Relaxed structures from a DFT study of interstitial N in Si (Fd-3m)

They can include metastable forms and reference structures, such as a clean host or a free molecule. Learned potentials proposed many of the starting structures, and made any amorphous part.

A periodic cell (NSi256, charge +1), relaxed in DD-r2SCAN (8.5% exact exchange):
257
Lattice="-10.8755 10.8755 10.8755 10.8755 -10.8755 10.8755 10.8755 10.8755 -10.8755" pbc="T T T"
Si 10.867 10.879 -10.858
Si 9.506 9.515 -9.508
Si 12.232 9.514 -6.806
Si 9.503 12.246 -6.806
Si 13.598 8.15 -5.458
Si 8.142 8.152 -5.456
Si 10.868 10.879 -5.458
Si 5.434 5.439 -5.429
Si 9.517 4.079 -4.077
Si 6.797 6.799 -4.077
Si 12.234 6.782 -4.112
Si 4.077 9.516 -4.077
Si 9.5 9.516 -4.112
Si 6.784 12.241 -4.097
Si 4.078 14.965 -4.078
Si 4.096 4.12 -4.01
Si 13.59 5.422 -2.752
Si 10.853 8.135 -2.779
Si 8.141 10.872 -2.752
Si 5.446 2.728 -2.678
Si 10.877 2.719 -2.717
Si 16.317 2.724 -2.721
Si 8.154 5.436 -2.719
Si 2.712 5.464 -2.68
Si 5.437 8.159 -2.717
Si 2.718 10.876 -2.718
Si 5.442 13.599 -2.721
Si 2.725 16.287 -2.68
Si 14.955 1.362 -1.363
Si 12.238 4.083 -1.365
Si 9.518 6.8 -1.372
Si 14.956 6.776 -1.409
Si 6.801 9.52 -1.365
Si 12.208 9.489 -1.445
Si 4.081 12.237 -1.363
Si 9.494 12.238 -1.409
Si 4.083 1.365 -1.328
Si 9.535 1.363 -1.338
Si 20.379 1.365 -1.334
Si 1.353 4.091 -1.334
Si 6.807 4.089 -1.337
Si 4.082 6.816 -1.338
Si 1.355 14.935 -1.338
Si 4.083 17.661 -1.334
Si 1.354 20.387 -1.328
Si 13.554 8.114 -0.095
Si 10.832 10.835 -0.095
Si 5.445 -0.004 0.018
Si 10.889 -0.003 0.01
Si 16.299 0.003 0.01
Si 2.714 2.727 0.018
Si 8.166 2.722 0.012
Si 13.597 2.725 -0.005
Si 5.44 5.448 0.012
Si 10.875 5.444 -0.007
Si 2.715 8.17 0.01
Si 8.162 8.157 -0.007
Si 5.443 10.878 -0.005
Si 2.721 13.581 0.01
Si -0.004 16.303 0.012
Si 2.722 19.024 0.018
Si 9.528 -1.366 1.364
Si 1.346 1.373 1.37
Si 6.806 1.361 1.368
Si 12.245 1.363 1.36
Si 17.66 1.366 1.364
Si 4.079 4.087 1.368
Si 9.525 4.086 1.363
Si 14.948 4.089 1.357
Si 1.352 6.809 1.364
Si 6.804 6.807 1.363
Si 12.241 6.802 1.352
Si 4.081 9.527 1.36
Si 9.52 9.523 1.352
Si 1.356 12.224 1.36
Si 6.808 12.23 1.357
Si 4.084 14.942 1.364
Si 1.357 17.664 1.368
Si 2.718 0 2.716
Si 8.167 -0.003 2.718
Si 13.594 0 2.721
Si 19.02 0.004 2.718
Si -0.029 2.747 2.715
Si 5.442 2.724 2.718
Si 10.886 2.724 2.716
Si 16.302 2.729 2.72
Si 2.715 5.449 2.718
Si 8.165 5.447 2.718
Si 13.589 5.446 2.72
Si -0.011 8.167 2.72
Si 5.442 8.168 2.716
Si 10.879 8.161 2.709
Si 2.718 10.876 2.721
Si 8.165 10.871 2.72
Si -0.005 13.583 2.716
Si 5.447 13.584 2.72
Si 2.722 16.302 2.718
Si -0.006 19.027 2.718
Si 14.95 -4.083 4.083
Si 6.809 -1.37 4.07
Si 12.24 -1.364 4.077
Si 17.659 -1.36 4.07
Si 4.08 1.362 4.069
Si 9.529 1.36 4.07
Si 14.947 1.364 4.077
Si 1.348 4.091 4.07
Si 6.804 4.086 4.072
Si 12.237 4.083 4.083
Si -1.383 6.816 4.073
Si 4.079 6.811 4.07
Si 9.522 6.803 4.086
Si 1.354 9.522 4.077
Si 6.801 9.519 4.083
Si -1.364 12.232 4.083
Si 4.082 12.229 4.077
Si -4.085 14.948 4.086
Si 1.358 14.94 4.07
Si -1.368 17.665 4.072
Si 4.088 17.66 4.07
Si 12.121 9.402 4.291
Si 8.169 -2.733 5.425
Si 13.593 -2.723 5.443
Si 5.444 -0.004 5.418
Si 10.885 0 5.43
Si 16.303 0 5.43
Si -2.732 2.733 5.425
Si 2.714 2.726 5.418
Si 8.17 2.723 5.42
Si 13.595 2.723 5.443
Si 10.878 5.437 5.446
Si -0.015 5.451 5.425
Si 5.442 5.452 5.42
Si -2.747 8.17 5.43
Si 2.718 8.167 5.43
Si 8.155 8.16 5.446
Si -0.004 10.874 5.443
Si 5.441 10.877 5.443
Si -2.719 13.591 5.446
Si 2.718 13.584 5.43
Si -0.005 16.299 5.42
Si 13.605 8.1 5.553
Si -5.381 10.865 5.553
Si 10.818 10.886 5.553
Si 9.521 -6.803 6.801
Si 6.804 -4.086 6.782
Si 12.234 -4.089 6.797
Si 4.081 -1.363 6.771
Si 9.528 -1.366 6.779
Si 1.356 1.363 6.771
Si 6.812 1.36 6.763
Si 12.235 1.36 6.798
Si -1.367 4.086 6.782
Si 4.078 4.094 6.763
Si 9.515 4.076 6.798
Si -4.085 6.803 6.801
Si 1.352 6.81 6.779
Si 6.795 6.797 6.798
Si -1.371 9.516 6.797
Si 4.078 9.517 6.798
Si 1.359 12.234 6.798
Si 6.807 12.235 6.797
Si 4.084 14.942 6.779
Si 12.216 6.756 6.866
Si -6.794 9.512 6.861
Si 9.474 9.498 6.866
Si -4.037 12.253 6.866
Si 5.44 -2.721 8.128
Si 2.718 0 8.119
Si 8.172 0.004 8.124
Si -0.003 2.721 8.128
Si 5.459 2.741 8.096
Si 2.722 5.453 8.124
Si 10.862 -8.144 8.193
Si 8.156 -5.437 8.154
Si 10.87 -2.723 8.154
Si 10.875 2.717 8.159
Si -2.719 5.437 8.154
Si 8.158 5.439 8.156
Si -5.426 8.144 8.193
Si 10.866 8.148 8.198
Si -0.005 8.151 8.154
Si 5.435 8.156 8.159
Si -8.157 10.876 8.205
Si -2.693 10.869 8.196
Si 2.718 10.876 8.157
Si 8.13 10.882 8.196
Si 4.104 1.386 9.431
Si 6.792 -6.784 9.521
Si 9.503 -4.074 9.521
Si 6.818 -1.362 9.466
Si 12.231 -1.361 9.512
Si 9.511 1.355 9.511
Si -4.066 4.074 9.521
Si 1.356 4.099 9.466
Si 6.794 4.076 9.503
Si -1.356 6.785 9.521
Si 4.074 6.793 9.511
Si 9.505 6.786 9.539
Si -4.067 9.51 9.542
Si 1.357 9.513 9.512
Si 6.777 9.512 9.537
Si 5.48 0.04 10.78
Si 2.759 2.762 10.78
Si 8.141 -8.142 10.888
Si 5.421 -5.417 10.873
Si 10.861 -5.422 10.888
Si 8.136 -2.703 10.873
Si 10.869 -0.003 10.871
Si -2.699 2.703 10.873
Si 8.15 2.719 10.868
Si -5.424 5.422 10.888
Si 0.015 5.417 10.873
Si 5.437 5.431 10.869
Si -2.704 8.143 10.888
Si 2.715 8.151 10.871
Si 8.146 8.154 10.888
Si 3.914 -1.196 11.982
Si 1.522 1.196 11.982
Si 9.471 -6.752 12.242
Si 6.691 -3.973 12.237
Si 9.505 -1.354 12.233
Si 6.792 1.353 12.227
Si -1.255 3.973 12.237
Si 4.071 4.074 12.227
Si 9.508 4.068 12.238
Si -4.034 6.752 12.242
Si 1.364 6.786 12.233
Si 6.787 6.79 12.238
Si -6.785 9.503 12.245
Si 4.067 9.513 12.235
N 2.718 0 12.543
Si 8.086 -5.368 13.588
Si 5.26 -2.542 13.575
Si 8.147 0.005 13.596
Si 0.176 2.542 13.575
Si 5.433 2.715 13.585
Si -2.65 5.368 13.588
Si 2.723 5.429 13.596
Si 8.147 5.429 13.594
Si -5.41 8.129 13.591
Si 0.01 8.146 13.595
Si 5.426 8.152 13.591
Si 2.719 0 14.233
Si 6.778 -6.774 14.948
Si -4.056 4.06 14.948
Si -1.342 6.774 14.948
Si 4.047 -4.04 14.95
Si 6.759 -1.329 14.95
Si -1.322 1.329 14.95
Si 1.389 4.041 14.95
Si 4.192 1.473 15.166
Si 5.424 -5.41 16.305
Si -2.692 2.706 16.305
Si -5.424 5.425 16.3
Si 0.013 5.411 16.305
Si 2.707 2.776 16.428
Si 1.355 1.363 17.736

A periodic cell (NSi256, net moment 1 μB), relaxed in DD-r2SCAN (8.5% exact exchange):
257
Lattice="-10.8755 10.8755 10.8755 10.8755 -10.8755 10.8755 10.8755 10.8755 -10.8755" pbc="T T T"
Si 10.868 10.878 -10.861
Si 9.507 9.514 -9.509
Si 12.233 9.513 -6.806
Si 9.504 12.245 -6.805
Si 13.599 8.149 -5.457
Si 8.143 8.153 -5.454
Si 10.869 10.879 -5.456
Si 5.432 5.436 -5.424
Si 9.516 4.076 -4.078
Si 6.797 6.799 -4.077
Si 12.234 6.779 -4.113
Si 4.077 9.514 -4.077
Si 9.5 9.516 -4.11
Si 6.784 12.241 -4.096
Si 4.077 14.968 -4.078
Si 4.091 4.128 -3.995
Si 10.854 8.132 -2.78
Si 5.447 2.727 -2.68
Si 10.877 2.72 -2.715
Si 8.155 5.436 -2.718
Si 13.592 5.424 -2.749
Si 2.713 5.472 -2.67
Si 5.439 8.16 -2.714
Si 2.719 10.875 -2.719
Si 8.141 10.875 -2.75
Si 5.441 13.601 -2.723
Si 2.721 16.286 -2.676
Si 12.238 4.085 -1.363
Si 9.519 6.799 -1.371
Si 14.955 6.779 -1.405
Si 6.804 9.52 -1.363
Si 12.208 9.483 -1.445
Si 4.081 12.237 -1.363
Si 9.495 12.24 -1.406
Si 4.082 1.362 -1.333
Si 9.538 1.363 -1.334
Si 20.381 1.366 -1.336
Si 1.352 4.089 -1.336
Si 6.808 4.086 -1.337
Si 4.081 6.823 -1.331
Si 1.356 14.932 -1.334
Si 4.084 17.661 -1.336
Si 1.356 20.388 -1.333
Si 13.563 8.125 -0.091
Si 10.836 10.836 -0.103
Si 5.445 -0.003 0.015
Si 10.891 -0.003 0.013
Si 16.294 0.002 0.015
Si 2.716 2.726 0.015
Si 8.169 2.724 0.015
Si 13.599 2.725 -0.006
Si 5.443 5.448 0.013
Si 10.879 5.45 -0.002
Si 2.716 8.175 0.015
Si 8.168 8.159 -0.003
Si 5.445 10.88 -0.003
Si 2.721 13.578 0.013
Si -0.006 16.301 0.015
Si 2.721 19.025 0.015
Si 4.088 -1.37 1.369
Si 14.939 -1.364 1.364
Si 1.346 1.373 1.368
Si 6.806 1.361 1.367
Si 12.248 1.363 1.361
Si 17.66 1.367 1.364
Si 4.079 4.087 1.366
Si 9.527 4.089 1.365
Si 14.949 4.092 1.356
Si 1.352 6.809 1.364
Si 6.807 6.807 1.363
Si 12.243 6.814 1.353
Si 4.083 9.53 1.364
Si 9.53 9.523 1.353
Si 1.355 12.221 1.361
Si 6.813 12.231 1.357
Si 4.086 14.941 1.364
Si 1.358 17.663 1.367
Si 2.717 0.001 2.716
Si 8.168 -0.004 2.718
Si 13.593 0 2.724
Si 19.021 0.003 2.718
Si -0.028 2.746 2.714
Si 5.443 2.724 2.718
Si 10.889 2.726 2.716
Si 16.302 2.731 2.72
Si 2.715 5.449 2.718
Si 8.168 5.45 2.723
Si 13.591 5.453 2.719
Si -0.013 8.167 2.72
Si 5.445 8.169 2.717
Si 10.891 8.175 2.725
Si 2.719 10.877 2.724
Si 8.172 10.873 2.72
Si -0.008 13.581 2.716
Si 5.451 13.584 2.72
Si 2.722 16.301 2.718
Si -0.006 19.026 2.718
Si 6.81 -1.371 4.07
Si 12.239 -1.366 4.079
Si 17.658 -1.361 4.069
Si 4.08 1.361 4.07
Si 9.531 1.361 4.068
Si 14.947 1.365 4.078
Si 1.349 4.09 4.07
Si 6.805 4.087 4.073
Si 12.239 4.088 4.082
Si -1.383 6.815 4.074
Si 4.08 6.811 4.069
Si 9.528 6.81 4.087
Si 1.353 9.522 4.078
Si 6.807 9.519 4.082
Si -1.369 12.23 4.082
Si 4.084 12.23 4.079
Si 1.358 14.938 4.068
Si -1.369 17.664 4.073
Si 12.14 9.418 4.295
Si 8.171 -2.735 5.424
Si 13.594 -2.726 5.442
Si 5.445 -0.005 5.419
Si 10.885 -0.001 5.431
Si 16.303 0 5.43
Si -2.732 2.733 5.425
Si 2.715 2.725 5.419
Si 8.172 2.723 5.42
Si 13.594 2.726 5.443
Si 10.881 5.441 5.449
Si -0.014 5.451 5.425
Si 5.441 5.451 5.422
Si -2.75 8.171 5.427
Si 2.718 8.167 5.43
Si -0.007 10.875 5.443
Si 5.445 10.876 5.442
Si -2.723 13.588 5.449
Si 2.719 13.585 5.431
Si -0.005 16.297 5.42
Si 13.598 8.101 5.538
Si 8.158 8.162 5.452
Si -5.383 10.871 5.538
Si 10.815 10.858 5.553
Si 6.805 -4.086 6.782
Si 12.234 -4.095 6.793
Si 4.081 -1.363 6.773
Si 9.527 -1.366 6.78
Si 1.356 1.362 6.773
Si 6.815 1.36 6.762
Si 12.235 1.361 6.798
Si -1.367 4.086 6.783
Si 4.078 4.094 6.765
Si 9.517 4.078 6.798
Si -4.085 6.803 6.801
Si 1.353 6.81 6.779
Si 6.795 6.797 6.799
Si -6.794 9.512 6.846
Si -1.374 9.517 6.797
Si 4.08 9.517 6.798
Si 1.358 12.234 6.798
Si 6.814 12.235 6.793
Si 4.084 14.942 6.78
Si 12.225 6.758 6.865
Si 9.465 9.503 6.88
Si -4.04 12.244 6.865
Si 5.441 -2.723 8.129
Si 10.871 -2.727 8.15
Si 2.719 0 8.123
Si 8.17 0.002 8.126
Si -0.004 2.722 8.129
Si 5.461 2.739 8.095
Si 2.719 5.453 8.126
Si 5.446 13.598 8.15
Si 10.87 -8.151 8.183
Si 8.159 -5.441 8.15
Si 10.873 2.716 8.161
Si -2.72 5.438 8.154
Si 8.158 5.439 8.157
Si -5.431 8.149 8.187
Si 10.867 8.146 8.196
Si -0.007 8.153 8.153
Si 5.434 8.155 8.161
Si -8.157 10.875 8.194
Si -2.692 10.873 8.199
Si 2.719 10.875 8.157
Si 8.122 10.88 8.205
Si 4.11 1.386 9.43
Si 6.793 -6.785 9.519
Si 9.503 -4.075 9.519
Si 6.814 -1.361 9.47
Si 12.231 -1.363 9.511
Si 9.509 1.356 9.513
Si -4.066 4.073 9.521
Si 1.354 4.099 9.469
Si 6.795 4.075 9.504
Si -1.354 6.784 9.521
Si 4.074 6.79 9.513
Si 9.507 6.786 9.539
Si -4.068 9.51 9.539
Si 1.357 9.512 9.512
Si 6.771 9.512 9.545
Si 4.081 12.238 9.511
Si 5.468 0.031 10.785
Si 2.758 2.757 10.772
Si 8.143 -8.143 10.886
Si 5.425 -5.417 10.871
Si 10.861 -5.424 10.886
Si 8.135 -2.707 10.871
Si 10.868 -0.005 10.87
Si -2.696 2.711 10.877
Si 8.144 2.715 10.874
Si -5.425 5.424 10.886
Si 0.007 5.414 10.877
Si 5.435 5.426 10.872
Si -2.706 8.143 10.886
Si 2.714 8.149 10.872
Si 8.145 8.151 10.888
Si 3.908 -1.19 12.013
Si 1.534 1.184 11.972
Si 9.471 -6.753 12.244
Si 6.691 -3.973 12.24
Si 9.502 -1.355 12.232
Si 6.78 1.351 12.229
Si 4.071 4.064 12.228
Si 9.505 4.067 12.24
Si -4.039 6.757 12.244
Si 1.363 6.781 12.232
Si 6.786 6.787 12.239
Si -1.347 9.508 12.24
Si -1.256 3.974 12.252
N 2.721 -0.002 12.544
Si 8.087 -5.369 13.586
Si 5.259 -2.54 13.558
Si 8.141 0.003 13.594
Si 0.206 2.513 13.553
Si 5.419 2.703 13.601
Si -2.656 5.374 13.583
Si 2.721 5.422 13.596
Si 8.143 5.426 13.599
Si -5.414 8.132 13.589
Si 0.01 8.143 13.595
Si 5.425 8.149 13.593
Si 2.495 0.223 14.237
Si 6.779 -6.774 14.949
Si 4.053 -4.035 14.946
Si 6.753 -1.335 14.946
Si -1.301 1.321 14.945
Si 1.398 4.019 14.945
Si -4.052 4.06 14.948
Si -6.786 6.784 14.945
Si -1.341 6.77 14.948
Si 6.783 4.066 14.962
Si 4.075 6.787 14.958
Si 4.176 1.454 15.171
Si 5.423 -5.407 16.303
Si -2.68 2.699 16.294
Si -5.422 5.423 16.3
Si 0.019 5.398 16.294
Si 2.736 2.779 16.429
Si 1.358 1.36 17.718
Si -1.351 4.069 17.672

A periodic cell (NSi256, charge -1), relaxed in DD-r2SCAN (8.5% exact exchange):
257
Lattice="-10.8755 10.8755 10.8755 10.8755 -10.8755 10.8755 10.8755 10.8755 -10.8755" pbc="T T T"
Si 10.875 8.158 -8.157
Si 8.16 10.88 -8.158
Si 9.515 6.8 -6.798
Si 14.951 6.794 -6.792
Si 6.799 9.521 -6.798
Si 8.157 8.161 -5.439
Si 5.441 10.879 -5.435
Si 9.513 4.087 -4.087
Si 14.954 4.076 -4.076
Si 6.794 6.805 -4.08
Si 12.247 6.797 -4.089
Si 4.079 9.519 -4.075
Si 9.516 9.521 -4.079
Si 6.803 12.241 -4.079
Si 4.081 14.951 -4.075
Si 10.868 2.74 -2.707
Si 2.715 5.438 -2.716
Si 8.163 5.443 -2.732
Si 13.6 5.44 -2.718
Si 5.437 8.159 -2.715
Si 10.896 8.16 -2.739
Si 2.718 10.873 -2.71
Si 8.153 10.878 -2.715
Si 5.437 13.588 -2.712
Si 2.717 16.308 -2.717
Si 9.513 1.362 -1.358
Si 6.81 4.068 -1.385
Si 12.238 4.09 -1.352
Si 17.674 4.074 -1.36
Si 4.082 6.792 -1.358
Si 9.547 6.798 -1.392
Si 6.792 9.52 -1.353
Si 1.358 14.949 -1.355
Si 4.076 17.668 -1.358
Si 14.944 1.38 -1.341
Si 1.367 9.508 -1.345
Si 4.08 12.227 -1.348
Si 2.712 2.644 -0.077
Si 10.869 0.009 0.015
Si 8.158 2.717 -0.002
Si 13.595 2.735 0.015
Si 5.456 5.414 -0.031
Si 10.881 5.445 -0.001
Si 0.02 5.456 0.023
Si 2.728 8.144 0.015
Si 8.2 8.154 -0.05
Si 0.003 10.868 0.012
Si 5.419 10.859 0.026
Si 2.713 13.587 0.007
Si 8.153 13.59 0.003
Si 5.437 16.309 0.001
Si 2.717 19.029 0
Si 4.107 3.953 1.235
Si 6.875 6.771 1.279
Si 4.071 -1.362 1.364
Si 9.514 -1.366 1.366
Si 14.954 -1.357 1.358
Si 6.809 1.339 1.353
Si 1.357 1.358 1.355
Si 12.239 1.363 1.367
Si 17.674 1.361 1.356
Si -1.349 4.085 1.363
Si 9.531 4.069 1.354
Si 14.957 4.086 1.368
Si 1.406 6.784 1.403
Si 12.236 6.801 1.362
Si -1.337 9.497 1.38
Si 4.081 9.48 1.402
Si 9.514 9.515 1.355
Si 1.368 12.218 1.376
Si 6.792 12.229 1.363
Si 4.077 14.948 1.36
Si 1.358 17.671 1.36
Si 2.796 5.285 2.579
Si 5.552 8.107 2.636
Si 5.427 -2.718 2.732
Si 10.877 -2.723 2.721
Si 16.313 -2.714 2.718
Si 2.715 0.002 2.719
Si 8.163 -0.011 2.722
Si 13.598 0 2.721
Si 0.016 2.735 2.729
Si 5.451 2.693 2.698
Si 10.882 2.715 2.724
Si 16.318 2.721 2.721
Si -2.705 5.446 2.727
Si 8.175 5.424 2.705
Si 13.594 5.439 2.721
Si 10.873 8.158 2.718
Si 8.151 10.87 2.724
Si -0.005 13.595 2.717
Si 5.434 13.589 2.725
Si 2.72 16.311 2.718
Si 0.043 8.17 2.766
Si 2.704 10.853 2.763
Si 4.241 6.59 3.817
Si 9.515 -4.08 4.081
Si 14.942 -4.064 4.076
Si 1.358 -1.357 4.08
Si 6.797 -1.361 4.084
Si 12.237 -1.36 4.079
Si 9.53 1.344 4.079
Si -1.353 1.367 4.073
Si 4.082 1.359 4.074
Si 14.957 1.361 4.08
Si 6.829 4.043 4.059
Si -4.07 4.081 4.078
Si 1.402 4.101 4.065
Si 12.236 4.078 4.083
Si -1.345 6.809 4.088
Si 9.516 6.793 4.075
Si 14.957 6.791 4.074
Si -4.076 9.516 4.075
Si 6.795 9.496 4.071
Si 12.233 9.515 4.077
Si 4.072 12.231 4.085
Si 9.514 12.233 4.075
Si -1.438 12.309 4.072
Si 6.795 14.95 4.08
Si 1.359 14.952 4.076
Si 1.218 9.669 4.157
N 2.961 7.479 4.32
Si 5.439 -5.439 5.441
Si 10.874 -5.439 5.44
Si 16.291 -5.415 5.439
Si 2.723 -2.716 5.435
Si 8.158 -2.72 5.443
Si 13.59 -2.713 5.442
Si 0 0.006 5.438
Si 5.439 0.002 5.439
Si 10.883 -0.008 5.442
Si -2.708 2.726 5.44
Si 2.725 2.723 5.433
Si 8.174 2.698 5.429
Si 13.596 2.717 5.442
Si -5.435 5.434 5.439
Si 5.484 5.399 5.409
Si 10.873 5.435 5.439
Si 0.042 5.473 5.441
Si 13.592 8.143 5.426
Si -2.718 8.161 5.442
Si 8.158 8.152 5.436
Si 5.421 10.854 5.437
Si 10.872 10.875 5.436
Si -2.77 13.644 5.437
Si 2.714 13.595 5.443
Si 8.152 13.588 5.439
Si 0.004 16.315 5.432
Si -0.126 11.001 5.467
Si 2.457 8.364 5.602
Si 14.945 -6.793 6.795
Si 6.8 -4.08 6.802
Si 12.232 -4.076 6.801
Si 4.081 -1.358 6.799
Si 9.517 -1.359 6.804
Si 1.364 1.365 6.794
Si 6.795 1.366 6.798
Si 12.236 1.357 6.803
Si -1.334 4.095 6.78
Si 4.077 4.099 6.781
Si 9.51 4.076 6.796
Si -4.075 6.795 6.797
Si 6.788 6.794 6.785
Si 12.233 6.792 6.798
Si -1.391 9.54 6.816
Si 9.515 9.513 6.796
Si 4.048 9.555 6.845
Si -4.091 12.24 6.79
Si 6.789 12.219 6.787
Si 1.338 12.26 6.812
Si 1.276 6.847 6.912
Si 5.426 2.734 8.15
Si 5.425 8.16 8.148
Si -5.446 13.589 8.144
Si 10.873 -8.156 8.156
Si 8.161 -5.438 8.162
Si 5.442 -2.717 8.16
Si 10.876 -2.718 8.166
Si 2.72 0.004 8.155
Si 8.155 0.005 8.159
Si 0.003 2.725 8.152
Si 10.872 2.718 8.159
Si -2.714 5.434 8.153
Si 8.149 5.443 8.152
Si 2.711 5.458 8.155
Si -5.44 8.149 8.154
Si -0.081 8.183 8.235
Si 10.873 8.154 8.156
Si -2.745 10.886 8.17
Si 2.699 10.911 8.19
Si 8.154 10.873 8.154
Si 5.438 13.588 8.155
Si 12.229 -6.797 9.517
Si 4.083 -4.077 9.518
Si 9.523 -4.082 9.526
Si 1.363 -1.357 9.514
Si 6.802 -1.359 9.521
Si -1.357 1.364 9.514
Si 4.078 1.366 9.512
Si 9.52 1.355 9.524
Si -4.076 4.076 9.514
Si 1.363 4.084 9.511
Si 6.794 4.081 9.514
Si 4.076 6.802 9.518
Si 9.513 6.795 9.514
Si -4.093 9.511 9.524
Si 1.344 9.529 9.536
Si 6.792 9.51 9.509
Si 12.233 9.511 9.514
Si -6.798 12.186 9.466
Si 9.513 12.234 9.515
Si -1.41 6.8 9.56
Si 8.163 -8.152 10.88
Si 5.443 -5.438 10.877
Si 2.721 -2.717 10.875
Si 8.166 -2.715 10.883
Si 0 0.001 10.874
Si 5.435 0.004 10.872
Si 2.714 2.721 10.874
Si 8.154 2.72 10.874
Si -0.006 5.438 10.874
Si 5.435 5.441 10.875
Si 10.873 5.44 10.874
Si -2.752 8.156 10.907
Si 2.715 8.161 10.876
Si 8.154 8.158 10.873
Si -5.447 10.867 10.874
Si 5.436 10.878 10.871
Si 10.873 10.873 10.875
Si 6.806 -4.079 12.237
Si 4.08 -1.359 12.234
Si 1.359 1.36 12.234
Si 6.795 1.358 12.233
Si -1.361 4.077 12.236
Si 4.075 4.079 12.232
Si 9.515 4.081 12.233
Si 1.357 6.796 12.234
Si 6.796 6.8 12.233
Si 9.514 9.514 12.233
Si -4.099 6.793 12.256
Si 5.441 -2.721 13.592
Si 2.717 -0.001 13.593
Si 8.157 0 13.59
Si -0.002 2.718 13.595
Si 5.434 2.721 13.592
Si -2.722 5.435 13.599
Si 2.717 5.439 13.593
Si 8.153 5.443 13.593
Si 4.075 1.36 14.951
Si 1.357 4.08 14.953
Si 6.763 4.112 14.951
Si 5.435 -0.004 16.305
Si 2.716 2.719 16.311
Si 4.079 -1.382 17.652
Si 1.356 1.357 17.669
Si -1.364 4.074 17.671
Si 2.715 -0.034 18.998
